Relaxed structures: I41/amd Sn(110) on Pm-3m BaZrO3(100)

8 cells of Sn(110) on 6 of BaZrO3(100), with [1-10] along [010]; the film is strained by +1.6% and −1.2% in the plane and −0.1% along its normal. The learned potential PET-MAD placed the film on the substrate, for up to three pairs of terminations. DFT then relaxed up to 6 Å on each side of the interface, with the rest of the substrate held and the rest of the film rigid, and the same atoms of each slab alone.

The interface (Ba30O90Sn48Zr30), relaxed in r2SCAN+rVV10:
198
Lattice="8.3894 0 0 0 12.5841 0 0 0 44.8" pbc="T T F"
O 0.002 2.095 6.566
Zr 2.095 2.093 6.593
O 4.197 2.095 6.566
Zr 6.29 2.093 6.593
O 2.101 4.192 6.567
O 6.295 4.192 6.567
O 0.002 6.289 6.566
Zr 2.095 6.288 6.593
O 4.197 6.289 6.566
Zr 6.29 6.288 6.593
O 2.101 8.387 6.567
O 6.295 8.387 6.567
O 0.002 10.484 6.566
Zr 2.095 10.483 6.593
O 4.197 10.484 6.566
Zr 6.29 10.483 6.593
O 2.101 12.582 6.567
O 6.295 12.582 6.567
Ba 4.193 4.192 8.501
Ba 8.387 4.192 8.501
Ba 4.193 8.387 8.501
Ba 8.387 8.387 8.501
Ba 4.193 12.581 8.501
Ba 8.387 12.581 8.501
O 2.1 2.096 8.576
O 6.294 2.096 8.576
O 2.1 6.29 8.576
O 6.294 6.29 8.576
O 2.1 10.485 8.576
O 6.294 10.485 8.576
O 2.1 -0.001 10.688
O 6.295 -0.001 10.688
O 0.001 2.095 10.687
Zr 2.095 2.096 10.696
O 4.196 2.095 10.687
Zr 6.29 2.096 10.696
O 2.1 4.194 10.688
O 6.295 4.194 10.688
O 0.001 6.289 10.687
Zr 2.095 6.291 10.696
O 4.196 6.289 10.687
Zr 6.29 6.291 10.696
O 2.1 8.388 10.688
O 6.295 8.388 10.688
O 0.001 10.484 10.687
Zr 2.095 10.486 10.696
O 4.196 10.484 10.687
Zr 6.29 10.486 10.696
Ba 0 0 12.771
Ba 4.195 0 12.771
O 2.097 2.097 12.771
O 6.292 2.097 12.771
Ba 0 4.195 12.771
Ba 4.195 4.195 12.771
O 2.097 6.292 12.771
O 6.292 6.292 12.771
Ba 0 8.389 12.771
Ba 4.195 8.389 12.771
O 2.097 10.487 12.771
O 6.292 10.487 12.771
O 2.097 0 14.869
O 6.292 0 14.869
O 0 2.097 14.869
Zr 2.097 2.097 14.869
O 4.195 2.097 14.869
Zr 6.292 2.097 14.869
O 2.097 4.195 14.869
O 6.292 4.195 14.869
O 0 6.292 14.869
Zr 2.097 6.292 14.869
O 4.195 6.292 14.869
Zr 6.292 6.292 14.869
O 2.097 8.389 14.869
O 6.292 8.389 14.869
O 0 10.487 14.869
Zr 2.097 10.487 14.869
O 4.195 10.487 14.869
Zr 6.292 10.487 14.869
Ba 0 0 16.966
Ba 4.195 0 16.966
O 2.097 2.097 16.966
O 6.292 2.097 16.966
Ba 0 4.195 16.966
Ba 4.195 4.195 16.966
O 2.097 6.292 16.966
O 6.292 6.292 16.966
Ba 0 8.389 16.966
Ba 4.195 8.389 16.966
O 2.097 10.487 16.966
O 6.292 10.487 16.966
O 2.097 0 19.063
O 6.292 0 19.063
O 0 2.097 19.063
Zr 2.097 2.097 19.063
O 4.195 2.097 19.063
Zr 6.292 2.097 19.063
O 2.097 4.195 19.063
O 6.292 4.195 19.063
O 0 6.292 19.063
Zr 2.097 6.292 19.063
O 4.195 6.292 19.063
Zr 6.292 6.292 19.063
O 2.097 8.389 19.063
O 6.292 8.389 19.063
O 0 10.487 19.063
Zr 2.097 10.487 19.063
O 4.195 10.487 19.063
Zr 6.292 10.487 19.063
Ba 0.01 4.204 21.147
Ba 4.188 4.205 21.143
O 2.056 6.275 21.133
Ba 0.006 8.391 21.135
Ba 4.194 8.395 21.144
O 6.28 10.491 21.131
Ba 4.209 12.567 21.136
O 2.131 2.084 21.179
O 6.263 2.125 21.177
O 6.326 6.278 21.166
O 2.112 10.509 21.156
Ba 8.384 12.572 21.152
O 6.285 0.023 23.22
O 0.007 2.092 23.231
O 4.2 6.298 23.159
O 2.075 8.402 23.209
O 0.016 10.506 23.198
Zr 2.104 2.076 23.279
Zr 6.307 2.112 23.278
O 2.094 4.178 23.262
O 6.301 4.196 23.284
Zr 2.091 6.313 23.273
Zr 6.292 6.292 23.268
O 8.374 6.284 23.334
O 6.317 8.374 23.267
Zr 2.101 10.487 23.27
O 4.193 10.461 23.264
Zr 6.315 10.465 23.273
O 2.13 12.582 23.282
O 4.202 2.113 23.387
Ba 4.114 4.326 25.217
Ba 4.323 12.489 25.192
Ba 0.09 4.174 25.263
O 2.208 6.319 25.26
Ba 0.052 8.425 25.299
Ba 4.189 8.369 25.286
O 6.347 10.57 25.253
Ba 8.344 12.528 25.304
O 1.94 2.08 25.402
O 6.447 2.1 25.415
O 6.103 6.271 25.382
O 2.014 10.443 25.368
Sn 2.486 1.834 27.519
Sn 5.977 2.403 27.543
Sn 6.508 6.009 27.596
Sn 2.43 10.829 27.728
Sn 6.242 8.964 28.319
Sn 6.18 12.045 28.337
Sn 2.121 4.673 28.408
Sn 2.139 7.779 28.388
Sn 0.035 1.923 29.435
Sn 4.475 6.55 29.767
Sn 0.217 11.326 29.791
Sn 8.238 4.996 30.226
Sn 8.285 8.091 30.204
Sn 4.051 9.653 30.195
Sn 4.197 0.293 30.279
Sn 3.959 3.348 30.31
Sn 6.176 4.131 32.238
Sn 1.971 11.991 32.242
Sn 6.213 1.037 32.337
Sn 1.94 2.528 32.305
Sn 1.926 5.678 32.334
Sn 6.202 7.317 32.345
Sn 1.97 8.821 32.349
Sn 6.21 10.49 32.304
Sn 8.316 0.309 34.336
Sn 4.121 1.882 34.336
Sn 8.316 3.455 34.336
Sn 4.121 5.028 34.336
Sn 8.316 6.601 34.336
Sn 4.121 8.174 34.336
Sn 8.316 9.747 34.336
Sn 4.121 11.32 34.336
Sn 2.028 1.072 36.462
Sn 6.223 2.645 36.462
Sn 2.028 4.218 36.462
Sn 6.223 5.791 36.462
Sn 2.028 7.364 36.462
Sn 6.223 8.937 36.462
Sn 2.028 10.51 36.462
Sn 6.223 12.083 36.462
Sn 4.138 0.326 38.426
Sn 8.333 1.899 38.426
Sn 4.138 3.472 38.426
Sn 8.333 5.045 38.426
Sn 4.138 6.618 38.426
Sn 8.333 8.191 38.426
Sn 4.138 9.764 38.426
Sn 8.333 11.337 38.426

The strained slab of I41/amd Sn(110) alone (Sn48), relaxed in r2SCAN+rVV10:
48
Lattice="8.3894 0 0 0 12.5841 0 0 0 24" pbc="T T F"
Sn 2.224 1.506 6.821
Sn 6.419 3.078 6.819
Sn 2.225 4.652 6.82
Sn 6.419 6.224 6.821
Sn 2.224 7.798 6.821
Sn 6.42 9.37 6.819
Sn 2.225 10.944 6.821
Sn 6.419 12.517 6.821
Sn 4.123 0.06 8.722
Sn 8.317 1.632 8.722
Sn 4.124 3.206 8.722
Sn 8.318 4.778 8.722
Sn 4.123 6.352 8.723
Sn 8.317 7.924 8.722
Sn 4.124 9.498 8.722
Sn 8.317 11.07 8.722
Sn 6.254 1.272 11
Sn 2.06 2.847 11.001
Sn 6.254 4.418 11
Sn 2.059 5.993 11.001
Sn 6.254 7.564 11.001
Sn 2.059 9.139 11
Sn 6.254 10.71 11
Sn 2.059 12.284 11
Sn 8.22 0.089 13.014
Sn 4.025 1.663 13.014
Sn 8.22 3.236 13.014
Sn 4.025 4.809 13.014
Sn 8.22 6.382 13.014
Sn 4.025 7.955 13.014
Sn 8.22 9.528 13.014
Sn 4.025 11.101 13.014
Sn 1.931 0.852 15.14
Sn 6.126 2.425 15.14
Sn 1.931 3.999 15.14
Sn 6.126 5.572 15.14
Sn 1.931 7.144 15.14
Sn 6.126 8.717 15.14
Sn 1.931 10.29 15.14
Sn 6.126 11.864 15.14
Sn 4.042 0.106 17.104
Sn 8.237 1.679 17.104
Sn 4.042 3.252 17.104
Sn 8.237 4.825 17.104
Sn 4.042 6.398 17.104
Sn 8.237 7.971 17.104
Sn 4.042 9.544 17.104
Sn 8.237 11.117 17.104

The interface (Ba30O90Sn48Zr30), relaxed in r2SCAN+rVV10:
198
Lattice="8.3894 0 0 0 12.5841 0 0 0 46.08" pbc="T T F"
O 2.089 2.092 7.047
O 6.283 2.092 7.047
O 2.089 6.287 7.047
O 6.283 6.287 7.047
O 2.089 10.481 7.047
O 6.283 10.481 7.047
Ba 0.007 0.002 7.197
Ba 4.201 0.002 7.197
Ba 0.007 4.197 7.197
Ba 4.201 4.197 7.197
Ba 0.007 8.392 7.197
Ba 4.201 8.392 7.197
Zr 2.098 2.097 9.088
O 4.193 2.091 9.114
Zr 6.293 2.097 9.088
O 8.388 2.091 9.114
O 2.095 4.192 9.114
O 6.29 4.192 9.114
Zr 2.098 6.291 9.088
O 4.193 6.285 9.114
Zr 6.293 6.291 9.088
O 8.388 6.285 9.114
O 2.095 8.387 9.114
O 6.29 8.387 9.114
Zr 2.098 10.486 9.088
O 4.193 10.48 9.114
Zr 6.293 10.486 9.088
O 8.388 10.48 9.114
O 2.095 12.582 9.114
O 6.29 12.582 9.114
O 2.097 2.096 11.239
O 6.292 2.096 11.239
O 2.097 6.29 11.239
O 6.292 6.29 11.239
O 2.097 10.485 11.239
O 6.292 10.485 11.239
Ba 0 -0.001 11.262
Ba 4.195 -0.001 11.262
Ba 0 4.194 11.262
Ba 4.195 4.194 11.262
Ba 0 8.389 11.262
Ba 4.195 8.389 11.262
O 2.097 0 13.329
O 6.292 0 13.329
O 0 2.097 13.329
Zr 2.097 2.097 13.329
O 4.195 2.097 13.329
Zr 6.292 2.097 13.329
O 2.097 4.195 13.329
O 6.292 4.195 13.329
O 0 6.292 13.329
Zr 2.097 6.292 13.329
O 4.195 6.292 13.329
Zr 6.292 6.292 13.329
O 2.097 8.389 13.329
O 6.292 8.389 13.329
O 0 10.487 13.329
Zr 2.097 10.487 13.329
O 4.195 10.487 13.329
Zr 6.292 10.487 13.329
Ba 0 0 15.426
Ba 4.195 0 15.426
O 2.097 2.097 15.426
O 6.292 2.097 15.426
Ba 0 4.195 15.426
Ba 4.195 4.195 15.426
O 2.097 6.292 15.426
O 6.292 6.292 15.426
Ba 0 8.389 15.426
Ba 4.195 8.389 15.426
O 2.097 10.487 15.426
O 6.292 10.487 15.426
O 2.097 0 17.523
O 6.292 0 17.523
O 0 2.097 17.523
Zr 2.097 2.097 17.523
O 4.195 2.097 17.523
Zr 6.292 2.097 17.523
O 2.097 4.195 17.523
O 6.292 4.195 17.523
O 0 6.292 17.523
Zr 2.097 6.292 17.523
O 4.195 6.292 17.523
Zr 6.292 6.292 17.523
O 2.097 8.389 17.523
O 6.292 8.389 17.523
O 0 10.487 17.523
Zr 2.097 10.487 17.523
O 4.195 10.487 17.523
Zr 6.292 10.487 17.523
Ba 0 0 19.621
Ba 4.195 0 19.621
O 2.097 2.097 19.621
O 6.292 2.097 19.621
Ba 0 4.195 19.621
Ba 4.195 4.195 19.621
O 2.097 6.292 19.621
O 6.292 6.292 19.621
Ba 0 8.389 19.621
Ba 4.195 8.389 19.621
O 2.097 10.487 19.621
O 6.292 10.487 19.621
O 6.294 4.194 21.62
O 2.1 12.581 21.623
O 0.002 2.096 21.715
Zr 2.099 2.077 21.705
O 4.196 2.096 21.718
Zr 6.295 2.114 21.705
O 0.001 6.29 21.693
Zr 2.1 6.293 21.705
O 4.198 6.29 21.694
Zr 6.295 6.277 21.695
O 2.099 8.4 21.733
O 6.295 8.375 21.741
O 0.003 10.485 21.694
Zr 2.1 10.499 21.696
O 4.196 10.484 21.693
Zr 6.294 10.484 21.705
O 6.294 0.014 21.763
O 2.099 4.178 21.768
O 2.096 1.881 23.84
O 6.296 2.303 23.84
Ba 0.018 4.2 23.841
Ba 4.191 4.2 23.843
O 6.296 6.091 23.831
O 2.099 6.297 23.786
Ba 0.008 8.389 23.835
Ba 4.199 8.388 23.835
O 6.295 10.49 23.785
O 2.101 10.663 23.833
Ba 4.213 12.573 23.846
Ba 8.383 12.572 23.847
O 2.106 4.176 25.647
O 6.296 8.383 25.639
O 6.301 0.009 25.656
O 4.194 2.083 25.748
O 4.202 6.281 25.747
O 8.388 6.273 25.749
O 2.1 8.381 25.673
O 0.007 10.484 25.747
O 4.196 10.489 25.745
Zr 6.303 2.026 25.843
O 0.002 2.097 25.76
Zr 2.108 2.168 25.838
Zr 2.108 6.287 25.804
Zr 6.304 6.373 25.828
Zr 2.108 10.399 25.835
Zr 6.302 10.488 25.804
O 6.264 4.197 26.396
O 2.084 12.551 26.398
Sn 6.025 4.351 28.51
Sn 1.952 12.521 28.525
Sn 6.279 7.499 28.93
Sn 6.152 1.266 28.988
Sn 2.078 2.965 29.007
Sn 2.034 6.088 29.003
Sn 2.08 9.357 28.971
Sn 6.216 10.644 29.005
Sn 8.108 3.281 30.726
Sn 4.021 7.918 30.787
Sn 3.959 11.127 30.799
Sn 8.123 0.093 30.86
Sn 3.964 1.633 30.879
Sn 3.907 4.783 30.922
Sn 8.185 6.366 30.859
Sn 8.231 9.564 30.863
Sn 6.062 2.659 33.014
Sn 1.835 7.345 33.016
Sn 1.876 1.048 33.058
Sn 1.862 4.162 33.087
Sn 6.088 5.81 33.052
Sn 6.1 8.95 33.069
Sn 1.885 10.502 33.051
Sn 6.083 12.087 33.084
Sn 3.94 0.169 35.073
Sn 8.135 1.742 35.073
Sn 3.94 3.315 35.073
Sn 8.135 4.888 35.073
Sn 3.94 6.461 35.073
Sn 8.135 8.034 35.073
Sn 3.94 9.607 35.073
Sn 8.135 11.18 35.073
Sn 6.041 0.932 37.199
Sn 1.847 2.505 37.199
Sn 6.041 4.078 37.199
Sn 1.847 5.651 37.199
Sn 6.041 7.224 37.199
Sn 1.847 8.797 37.199
Sn 6.041 10.37 37.199
Sn 1.847 11.943 37.199
Sn 8.152 0.186 39.163
Sn 3.957 1.759 39.163
Sn 8.152 3.332 39.163
Sn 3.957 4.905 39.163
Sn 8.152 6.478 39.163
Sn 3.957 8.051 39.163
Sn 8.152 9.624 39.163
Sn 3.957 11.197 39.163
